Relaxed structures from a DFT study of one Zr atom on free-standing pristine monolayer 1T-PtS2

They can include metastable forms and reference structures, such as a clean host or a free molecule. Learned potentials proposed many of the starting structures, and made any amorphous part.

A slab (Pt16S32Zr, net moment 2 μB), relaxed in r2SCAN+rVV10:
49
Lattice="14.0943 0 0 -7.0471 12.206 0 0 0 16" pbc="T T F"
S -4.399 11.381 6.307
S 6.14 11.381 6.307
S 7.918 8.503 6.397
S -2.633 8.579 6.495
S 4.374 8.579 6.495
S 6.095 5.439 6.626
S 9.741 5.439 6.625
S 0.871 8.674 6.602
S -0.895 11.735 6.578
S 2.636 11.735 6.578
S 7.918 2.511 6.663
S 4.274 2.557 6.821
S 11.561 2.557 6.821
S -0.859 5.604 6.756
S 2.6 5.603 6.756
S 0.87 2.663 7.011
Pt 7.918 10.483 7.61
Pt 6.156 7.562 7.727
Pt 9.679 7.562 7.727
Pt -2.662 10.638 7.747
Pt 4.403 10.637 7.747
Pt 0.871 10.72 7.829
Pt 2.63 1.365 7.896
Pt 13.205 1.365 7.895
Pt 6.135 1.516 7.903
Pt 9.701 1.516 7.903
Pt 7.918 4.526 7.889
Pt -0.902 7.699 7.874
Pt 2.643 7.699 7.874
Pt -2.628 4.612 8.034
Pt 4.37 4.612 8.034
Pt 0.87 4.874 8.18
S -4.419 9.576 8.943
S 6.16 9.577 8.943
S 7.918 6.609 9.031
S 0.871 0.157 9.084
S 4.378 0.383 9.073
S 11.457 0.383 9.073
S 7.918 0.504 9.106
S -2.699 6.735 9.13
S 4.44 6.735 9.13
S -0.907 9.734 9.079
S 2.648 9.734 9.079
S 6.165 3.543 9.194
S 9.67 3.543 9.194
S 0.87 6.938 9.27
Zr 0.87 2.526 9.612
S -0.916 4.243 9.693
S 2.657 4.243 9.692

A slab (Pt16S32Zr), relaxed in r2SCAN+rVV10:
49
Lattice="14.0943 0 0 -7.0471 12.206 0 0 0 16" pbc="T T F"
S -4.154 11.82 6.374
S 4.456 2.488 6.465
S 2.633 5.541 6.462
S 6.216 5.618 6.513
S 4.382 8.336 6.453
S -0.805 11.709 6.528
S 0.843 2.502 6.573
S 8.053 2.504 6.606
S -0.905 5.612 6.562
S 9.697 5.643 6.603
S -2.669 8.667 6.571
S 0.87 8.66 6.566
S 11.502 2.565 6.744
S 7.842 8.769 6.788
S 2.768 11.715 6.79
S 6.07 11.67 7.002
Pt 2.726 1.553 7.732
Pt 4.42 4.533 7.695
Pt 6.224 1.526 7.776
Pt 0.88 4.582 7.773
Pt 7.947 4.59 7.809
Pt -0.898 7.649 7.81
Pt 2.594 7.552 7.792
Pt -2.6 10.709 7.781
Pt -2.645 4.648 7.88
Pt 6.112 7.537 7.902
Pt -4.424 7.676 7.866
Pt 0.884 10.676 7.853
Pt -6.061 10.769 7.939
Pt 9.736 1.578 8.005
Pt 4.258 10.439 8.023
Pt -0.849 1.679 8.051
S 4.457 0.544 8.996
S 2.672 3.584 8.993
S 6.168 3.566 9.01
S 4.315 6.452 9.026
S 0.843 6.589 9.049
S 7.921 0.509 9.124
S 7.937 6.587 9.12
S -2.65 6.676 9.086
S 2.484 9.497 9.144
S -4.321 9.731 9.083
S -0.89 9.665 9.069
S -0.841 3.738 9.158
S 9.672 3.676 9.161
S 1.052 0.662 9.275
S 11.481 1.151 9.626
S 5.544 9.103 9.579
Zr 6.055 11.459 9.605

A slab (Pt16S32Zr, net moment 2 μB), relaxed in r2SCAN+rVV10:
49
Lattice="14.0943 0 0 -7.0471 12.206 0 0 0 16" pbc="T T F"
S 0.955 2.588 6.003
S 11.371 2.59 6.006
S 6.164 11.61 6.005
S 4.443 2.556 6.09
S 7.886 2.556 6.092
S -0.884 5.598 6.102
S 2.672 5.625 6.09
S 6.165 5.595 6.085
S 9.658 5.624 6.092
S -2.645 8.647 6.128
S 0.88 8.646 6.129
S 4.393 8.605 6.091
S 7.935 8.607 6.091
S -4.404 11.697 6.102
S -0.883 11.699 6.129
S 2.638 11.698 6.103
Pt -0.883 1.528 7.108
Pt 2.649 1.542 7.324
Pt 9.678 1.543 7.326
Pt 0.897 4.578 7.323
Pt 4.421 4.588 7.341
Pt 7.908 4.589 7.342
Pt 11.431 4.579 7.327
Pt 6.165 7.609 7.342
Pt 4.412 10.666 7.324
Pt 7.916 10.666 7.325
Pt 6.164 1.526 7.375
Pt -4.406 7.631 7.375
Pt -0.883 7.627 7.369
Pt 2.64 7.63 7.375
Pt -2.647 10.683 7.368
Pt 0.882 10.683 7.369
S 4.39 0.514 8.613
S 7.937 0.514 8.615
S 0.794 0.558 8.598
S 11.534 0.558 8.597
S -0.883 3.466 8.597
S 2.638 3.559 8.579
S 6.164 3.569 8.608
S 9.69 3.56 8.583
S -2.643 6.601 8.614
S 0.877 6.599 8.613
S 4.41 6.608 8.608
S 7.919 6.609 8.608
S -4.417 9.673 8.614
S -0.883 9.664 8.622
S 2.651 9.673 8.614
S 6.164 9.668 8.581
Zr 13.211 1.527 9.997

A slab (Pt16S32Zr, net moment 2 μB), relaxed in r2SCAN+rVV10:
49
Lattice="14.0943 0 0 -7.0471 12.206 0 0 0 16" pbc="T T F"
S -0.666 11.841 6.373
S 7.944 2.508 6.466
S 6.121 5.562 6.462
S 9.704 5.638 6.513
S 7.87 8.356 6.452
S 2.683 11.73 6.529
S 4.33 2.523 6.572
S 11.541 2.524 6.607
S 2.582 5.632 6.563
S -0.91 5.664 6.603
S 0.819 8.688 6.572
S 4.358 8.681 6.567
S 0.895 2.586 6.745
S -2.764 8.79 6.788
S 6.255 11.736 6.791
S -4.537 11.691 7.001
Pt 6.213 1.574 7.732
Pt 7.907 4.554 7.695
Pt 9.712 1.547 7.778
Pt -2.66 4.611 7.81
Pt 4.367 4.602 7.773
Pt 6.082 7.571 7.792
Pt 2.59 7.67 7.811
Pt 0.888 10.729 7.781
Pt 0.842 4.67 7.881
Pt 9.6 7.557 7.901
Pt -0.936 7.697 7.867
Pt 4.372 10.697 7.854
Pt -2.572 10.791 7.937
Pt -0.871 1.599 8.006
Pt 2.639 1.699 8.05
Pt 7.746 10.459 8.022
S 7.945 0.565 8.997
S 6.159 3.605 8.993
S 9.655 3.587 9.01
S 7.803 6.473 9.026
S 4.331 6.609 9.049
S 11.408 0.529 9.125
S -2.67 6.608 9.12
S 0.837 6.697 9.087
S 5.973 9.517 9.144
S 2.598 9.686 9.07
S -0.834 9.752 9.083
S -0.934 3.697 9.162
S 2.647 3.759 9.158
S 4.539 0.683 9.275
S 0.875 1.172 9.627
S -5.062 9.124 9.578
Zr -4.551 11.48 9.604

A slab (Pt16S32Zr), relaxed in r2SCAN+rVV10:
49
Lattice="14.0943 0 0 -7.0471 12.206 0 0 0 16" pbc="T T F"
S 6.163 11.374 6.155
S 4.402 8.526 6.341
S 7.924 8.528 6.338
S 6.163 5.539 6.417
S -4.399 11.716 6.405
S -0.882 11.706 6.439
S 2.634 11.717 6.409
S 4.381 2.527 6.472
S 7.949 2.526 6.473
S 0.831 2.627 6.532
S 11.497 2.627 6.534
S 2.586 5.539 6.49
S 9.744 5.535 6.488
S -2.628 8.64 6.454
S 0.863 8.64 6.458
S -0.883 5.59 6.606
Pt 13.212 1.391 7.455
Pt 6.164 7.564 7.632
Pt 4.408 10.608 7.578
Pt 7.921 10.605 7.574
Pt 2.625 1.523 7.717
Pt 6.165 1.522 7.701
Pt 9.705 1.524 7.72
Pt 4.388 4.558 7.707
Pt 7.939 4.559 7.705
Pt 2.645 7.626 7.677
Pt 9.682 7.626 7.671
Pt -2.65 10.688 7.679
Pt 0.885 10.689 7.681
Pt -0.883 7.659 7.761
Pt -2.662 4.623 7.864
Pt 0.896 4.62 7.865
S 6.165 9.617 8.817
S 4.398 0.501 8.935
S 7.93 0.502 8.937
S 6.164 3.565 8.943
S 4.406 6.607 8.925
S 7.923 6.608 8.922
S -4.429 9.66 8.894
S 2.663 9.662 8.899
S 0.868 0.44 8.951
S 11.463 0.446 8.958
S 2.653 3.522 9.038
S 9.675 3.524 9.039
S -2.7 6.725 9.023
S 0.931 6.723 9.025
S -0.883 9.709 8.954
S -0.892 4.341 9.603
Zr -0.878 1.973 9.845

A slab (Pt16S32Zr, net moment 2 μB), relaxed in r2SCAN+rVV10:
49
Lattice="14.0943 0 0 -7.0471 12.206 0 0 0 16" pbc="T T F"
Pt -0.217 1.143 6.288
S 1.248 2.811 6.627
S 6.118 11.245 6.626
S 11.266 2.65 6.875
S 6.174 5.59 6.947
S -4.424 11.709 6.94
S 4.433 2.546 6.955
S 7.943 2.534 7.018
S -0.924 5.619 6.996
S 2.618 5.62 6.952
S 9.705 5.586 7.018
S 7.94 8.619 6.955
S -2.66 8.651 6.994
S 0.852 8.663 6.994
S 4.37 8.654 6.951
S -0.894 11.71 6.994
S 2.6 11.723 6.996
Pt 6.153 1.535 8.241
Pt 2.646 1.562 8.158
Pt 0.878 4.617 8.191
Pt 4.397 4.591 8.188
Pt 7.914 4.585 8.237
Pt 2.621 7.642 8.226
Pt 6.15 7.628 8.188
Pt 9.675 7.635 8.241
Pt -2.669 10.696 8.224
Pt 4.369 10.663 8.191
Pt 7.898 10.659 8.157
Pt 9.656 1.532 8.287
Pt 11.429 4.604 8.288
Pt -0.902 7.647 8.251
Pt 0.855 10.69 8.251
Zr 12.894 1.711 8.545
S 2.637 3.577 9.421
S 4.391 6.619 9.447
S 6.149 9.659 9.421
S 0.912 0.49 9.457
S 4.362 0.518 9.468
S 7.89 0.505 9.523
S 6.137 3.583 9.467
S 9.656 3.58 9.535
S -2.658 6.647 9.523
S 0.869 6.623 9.487
S 7.894 6.626 9.467
S -4.434 9.695 9.468
S -0.907 9.678 9.498
S 2.627 9.668 9.487
S 11.235 0.336 9.712
S -0.84 3.835 9.712

A slab (Pt16S32Zr), relaxed in r2SCAN+rVV10:
49
Lattice="14.0943 0 0 -7.0471 12.206 0 0 0 16" pbc="T T F"
S 1.161 2.705 6.157
S 4.506 2.604 6.34
S 2.745 5.654 6.34
S -0.901 5.593 6.406
S 6.213 5.624 6.415
S -2.651 8.644 6.438
S -4.418 11.685 6.407
S 8.004 2.526 6.488
S 11.4 2.461 6.533
S 9.714 5.585 6.47
S 0.878 8.666 6.457
S 4.426 8.725 6.489
S 7.93 8.677 6.472
S -0.868 11.688 6.457
S 6.068 11.697 6.534
S 2.647 11.702 6.607
Pt -0.767 1.594 7.455
Pt 2.704 1.569 7.577
Pt 0.947 4.612 7.575
Pt 4.459 4.611 7.632
Pt 6.165 1.533 7.675
Pt -2.633 4.566 7.717
Pt 7.95 4.577 7.704
Pt -4.403 7.632 7.699
Pt -0.886 7.622 7.679
Pt 2.647 7.628 7.674
Pt 6.175 7.652 7.705
Pt -6.173 10.698 7.718
Pt -2.653 10.683 7.68
Pt 0.855 10.667 7.763
Pt 9.642 1.521 7.865
Pt 4.375 10.644 7.866
S 2.682 3.586 8.818
S 4.395 0.53 8.898
S 6.168 3.568 8.923
S -2.636 6.614 8.934
S 0.892 6.595 8.896
S 4.41 6.612 8.923
S 7.922 6.611 8.941
S -4.401 9.671 8.935
S 7.804 0.501 9.025
S 0.931 0.554 8.954
S -0.819 3.586 8.953
S 9.715 3.593 9.038
S -0.922 9.641 8.954
S 2.572 9.562 9.025
S 6.204 9.672 9.039
S 10.773 0.118 9.608
Zr 12.822 1.304 9.843

A slab (Pt16S32Zr, net moment 2 μB), relaxed in r2SCAN+rVV10:
49
Lattice="14.0943 0 0 -7.0471 12.206 0 0 0 16" pbc="T T F"
S 1.147 2.717 6.307
S -4.123 11.844 6.307
S 4.528 2.616 6.397
S 2.69 5.647 6.496
S -0.814 11.715 6.496
S 8.092 2.569 6.625
S -0.912 5.574 6.578
S 6.269 5.727 6.625
S -2.678 8.632 6.579
S 0.856 8.634 6.603
S 9.717 5.612 6.663
S 11.497 2.434 6.82
S 4.379 8.671 6.756
S 7.854 8.743 6.82
S 2.65 11.667 6.756
S 6.061 11.638 7.01
Pt 2.813 1.626 7.61
Pt 6.223 1.561 7.727
Pt 0.921 4.593 7.747
Pt 4.462 4.612 7.727
Pt -2.611 10.711 7.747
Pt -0.916 7.611 7.83
Pt -0.742 1.606 7.894
Pt -2.624 4.566 7.903
Pt 7.971 4.604 7.889
Pt 2.586 7.586 7.875
Pt -4.407 7.654 7.903
Pt 0.814 10.656 7.875
Pt -6.03 10.764 7.895
Pt 9.671 1.489 8.034
Pt 6.123 7.634 8.034
Pt 4.147 10.534 8.181
S 4.476 0.557 8.943
S 2.719 3.601 8.943
S 6.168 3.563 9.031
S 7.797 0.489 9.13
S 1.184 0.687 9.081
S -0.765 3.61 9.073
S 4.32 6.511 9.13
S -2.64 6.616 9.106
S 0.827 6.564 9.08
S -0.951 9.643 9.08
S -4.306 9.742 9.073
S 9.699 3.578 9.194
S 7.946 6.613 9.194
S 2.359 9.502 9.271
Zr 6.181 11.708 9.612
S 10.847 0.191 9.693
S 5.586 9.302 9.693

A slab (Pt16S32Zr, net moment 2 μB), relaxed in r2SCAN+rVV10:
49
Lattice="14.0943 0 0 -7.0471 12.206 0 0 0 16" pbc="T T F"
S -4.174 11.84 5.952
S 2.408 11.84 5.952
S 0.872 2.558 6.121
S 4.397 2.58 6.104
S 7.931 2.58 6.104
S 11.457 2.558 6.12
S -0.883 5.611 6.137
S -0.883 11.718 6.092
S 6.164 11.675 6.138
S 2.642 5.632 6.177
S 9.687 5.632 6.177
S 6.164 5.731 6.25
S -2.663 8.658 6.161
S 0.897 8.658 6.161
S 4.494 8.627 6.375
S 7.834 8.627 6.375
Pt 2.684 1.563 7.336
Pt 6.164 1.559 7.333
Pt 9.644 1.563 7.336
Pt -6.076 10.716 7.324
Pt 4.31 10.716 7.323
Pt -0.883 1.546 7.372
Pt -2.641 4.591 7.388
Pt 0.875 4.591 7.388
Pt 4.395 4.598 7.409
Pt 7.934 4.598 7.409
Pt -0.883 7.642 7.397
Pt -2.621 10.712 7.364
Pt 0.855 10.712 7.364
Pt -4.401 7.636 7.465
Pt 2.635 7.636 7.465
Pt 6.164 7.581 7.736
S 4.425 0.544 8.587
S 7.903 0.544 8.587
S -0.883 3.567 8.626
S 2.636 3.572 8.639
S 6.164 3.565 8.634
S 9.692 3.572 8.639
S -4.377 9.726 8.639
S 2.612 9.726 8.639
S 0.893 0.55 8.659
S 11.435 0.55 8.659
S -2.618 6.611 8.654
S 0.852 6.611 8.655
S -0.883 9.67 8.655
S 4.299 6.521 8.784
S 8.029 6.521 8.784
Zr 6.164 10.762 9.058
S 6.164 8.686 10.048

A slab (Pt16S32Zr, net moment 2 μB), relaxed in r2SCAN+rVV10:
49
Lattice="14.0943 0 0 -7.0471 12.206 0 0 0 16" pbc="T T F"
Pt 3.733 10.295 6.288
S 4.447 8.194 6.627
S 2.271 11.965 6.627
S 4.393 2.539 6.947
S 0.897 8.658 6.939
S 6.346 11.804 6.874
S 0.861 2.535 7.017
S 7.948 2.568 6.951
S 11.491 2.567 6.995
S -0.868 5.6 6.993
S 2.627 5.569 6.955
S 6.196 5.603 6.951
S 9.715 5.612 6.994
S -2.634 8.659 6.993
S 7.966 8.672 6.995
S -4.423 11.689 7.017
S -0.914 11.7 6.955
Pt 2.653 1.534 8.236
Pt 6.17 1.54 8.188
Pt 9.688 1.565 8.191
Pt -2.625 4.595 8.25
Pt 0.891 4.584 8.24
Pt 4.416 4.577 8.188
Pt 7.946 4.59 8.225
Pt -4.383 7.639 8.25
Pt -0.859 7.644 8.223
Pt 2.668 7.608 8.157
Pt 6.197 7.612 8.191
Pt -2.634 10.69 8.24
Pt 0.873 10.717 8.158
Pt -0.863 1.552 8.287
Pt -6.137 10.687 8.286
Zr 4.719 10.866 8.543
S 7.929 0.526 9.421
S 6.175 3.568 9.446
S 4.417 6.608 9.421
S 0.911 0.528 9.534
S 4.429 0.531 9.466
S -0.87 3.596 9.522
S 2.672 3.574 9.466
S 9.697 3.572 9.487
S -2.621 6.627 9.497
S 0.906 6.644 9.467
S 7.939 6.617 9.486
S 2.607 9.645 9.458
S -4.371 9.66 9.522
S -0.843 9.673 9.467
S 11.406 0.784 9.712
S 6.378 9.491 9.71

A slab (Pt16S32Zr, net moment 2 μB), relaxed in r2SCAN+rVV10:
49
Lattice="14.0943 0 0 -7.0471 12.206 0 0 0 16" pbc="T T F"
S 11.235 2.718 6.287
S 6.208 11.427 6.287
S 4.361 2.536 6.528
S 7.89 2.55 6.473
S 0.91 2.563 6.54
S 2.612 5.565 6.528
S 6.14 5.582 6.498
S 9.675 5.592 6.51
S -2.656 8.641 6.55
S 0.847 8.635 6.529
S 4.389 8.614 6.474
S 7.916 8.638 6.51
S -0.91 11.677 6.529
S 2.609 11.681 6.462
S -0.899 5.6 6.576
S -4.411 11.683 6.576
Zr 12.893 1.344 7.459
Pt 9.655 1.522 7.71
Pt 7.902 4.57 7.746
Pt 6.144 7.614 7.746
Pt 4.382 10.657 7.71
Pt 2.646 1.492 7.839
Pt 6.153 1.519 7.755
Pt 0.851 4.601 7.839
Pt 4.377 4.564 7.772
Pt 11.416 4.597 7.806
Pt -0.897 7.632 7.808
Pt 2.628 7.625 7.755
Pt 9.668 7.619 7.771
Pt 7.925 10.643 7.807
Pt -2.65 10.669 7.808
Pt 0.867 10.675 7.759
S 4.433 0.508 9.041
S 7.942 0.52 8.978
S 9.646 3.537 9.001
S 6.152 3.55 9.002
S -2.677 6.606 9.045
S 0.893 6.641 9.041
S 4.387 6.609 9.002
S 7.899 6.597 9.002
S -4.428 9.64 9.045
S 6.123 9.641 9.001
S -0.873 9.67 9.049
S 2.657 9.673 8.978
S 11.262 0.403 9.125
S 2.622 3.551 9.056
S 1.25 0.244 9.371
S -0.928 4.015 9.371
Pt -0.214 1.913 9.713

A slab (Pt16S32Zr, net moment 2 μB), relaxed in r2SCAN+rVV10:
49
Lattice="14.0943 0 0 -7.0471 12.206 0 0 0 16" pbc="T T F"
S 2.878 5.71 5.952
S 6.169 11.411 5.952
S 0.856 2.541 6.137
S 4.409 2.516 6.12
S 6.192 5.558 6.103
S 4.418 8.622 6.092
S 7.958 8.617 6.103
S -4.393 11.682 6.12
S -0.871 11.675 6.136
S 7.956 2.511 6.176
S 9.804 5.512 6.249
S -2.615 8.613 6.177
S 0.877 8.611 6.161
S 2.657 11.694 6.161
S 11.475 2.618 6.374
S -0.948 5.512 6.374
Pt 13.193 1.415 7.323
Pt 0.952 4.626 7.323
Pt 4.454 4.583 7.336
Pt 6.19 7.599 7.333
Pt 7.934 10.61 7.336
Pt 2.655 1.502 7.37
Pt 6.171 1.502 7.388
Pt 7.937 4.546 7.408
Pt -4.387 7.611 7.408
Pt 2.678 7.62 7.363
Pt 4.416 10.63 7.363
Pt -2.634 10.663 7.388
Pt 0.888 10.66 7.396
Pt 9.689 1.503 7.465
Pt -0.876 7.616 7.465
Pt 11.406 4.587 7.735
S 11.487 0.438 8.639
S 4.406 0.492 8.625
S 6.17 3.537 8.638
S 0.945 6.592 8.639
S 4.442 6.6 8.587
S 7.928 6.595 8.634
S -4.396 9.647 8.638
S 6.18 9.612 8.587
S 0.904 0.462 8.657
S 7.909 0.472 8.654
S 2.68 3.539 8.657
S 2.644 9.646 8.655
S -0.873 9.673 8.654
S 9.556 3.502 8.783
S -2.674 6.732 8.784
Zr 0.066 2.997 9.058
S -1.732 4.035 10.048

A slab (Pt16S32Zr, net moment 2 μB), relaxed in r2SCAN+rVV10:
49
Lattice="14.0943 0 0 -7.0471 12.206 0 0 0 16" pbc="T T F"
S 9.466 5.702 5.953
S 6.175 11.404 5.953
S 7.934 2.509 6.12
S 11.489 2.533 6.138
S 6.153 5.55 6.104
S 4.386 8.61 6.103
S 7.926 8.614 6.092
S -0.88 11.667 6.136
S 2.643 11.674 6.119
S 4.387 2.503 6.176
S 2.54 5.504 6.249
S -2.628 8.602 6.16
S 0.864 8.604 6.176
S -4.408 11.686 6.161
S 0.867 2.61 6.375
S -0.803 5.503 6.374
Pt 13.244 1.408 7.325
Pt 7.89 4.575 7.337
Pt 11.391 4.617 7.324
Pt 6.154 7.591 7.333
Pt 4.41 10.602 7.337
Pt 6.173 1.494 7.387
Pt 9.689 1.494 7.37
Pt 4.406 4.538 7.408
Pt 2.637 7.603 7.407
Pt 9.666 7.612 7.363
Pt 7.928 10.622 7.364
Pt -2.638 10.652 7.396
Pt 0.883 10.655 7.387
Pt 2.655 1.496 7.465
Pt -0.874 7.608 7.465
Pt 0.938 4.579 7.734
S 0.857 0.43 8.639
S 7.938 0.483 8.624
S 6.173 3.529 8.638
S -2.696 6.583 8.639
S 4.415 6.587 8.634
S 7.902 6.593 8.588
S 2.646 9.639 8.638
S 6.164 9.604 8.588
S 4.434 0.464 8.654
S 11.439 0.455 8.656
S 9.663 3.529 8.657
S -4.394 9.638 8.654
S -0.878 9.665 8.653
S 2.788 3.495 8.783
S 0.924 6.725 8.783
Zr 12.278 2.99 9.06
S -0.019 4.029 10.047

A slab (Pt16S32Zr, net moment 2 μB), relaxed in r2SCAN+rVV10:
49
Lattice="14.0943 0 0 -7.0471 12.206 0 0 0 16" pbc="T T F"
S 1.131 2.684 5.952
S 4.422 8.384 5.952
S 4.444 2.531 6.103
S 2.67 5.595 6.092
S 6.21 5.591 6.103
S -2.619 8.648 6.136
S 7.954 8.655 6.12
S -4.385 11.695 6.12
S 6.155 11.72 6.137
S 8.056 2.485 6.249
S -0.87 5.583 6.161
S 9.732 5.585 6.176
S 0.91 8.667 6.161
S -0.838 11.69 6.177
S 11.398 2.485 6.374
S 2.68 11.798 6.374
Pt -0.796 1.599 7.322
Pt 2.707 1.556 7.336
Pt 4.443 4.572 7.333
Pt 6.186 7.583 7.337
Pt 4.398 10.595 7.323
Pt 6.19 1.52 7.408
Pt 0.93 4.593 7.363
Pt 7.959 4.584 7.408
Pt -4.382 7.636 7.388
Pt -0.86 7.633 7.396
Pt 2.668 7.603 7.364
Pt -6.14 10.681 7.37
Pt -2.624 10.681 7.388
Pt -2.624 4.589 7.465
Pt 0.894 10.682 7.465
Pt 9.658 1.561 7.735
S 4.422 0.509 8.638
S -0.802 3.564 8.638
S 2.694 3.574 8.587
S 6.18 3.568 8.634
S 4.433 6.585 8.587
S 7.95 6.62 8.638
S 2.692 9.617 8.639
S -4.389 9.67 8.625
S 0.933 0.512 8.655
S -2.62 6.646 8.654
S 0.896 6.619 8.655
S 6.204 9.641 8.656
S -0.885 9.651 8.654
S 7.808 0.476 8.784
S 9.672 3.705 8.784
Zr 5.365 12.177 9.057
S 10.615 1.009 10.048
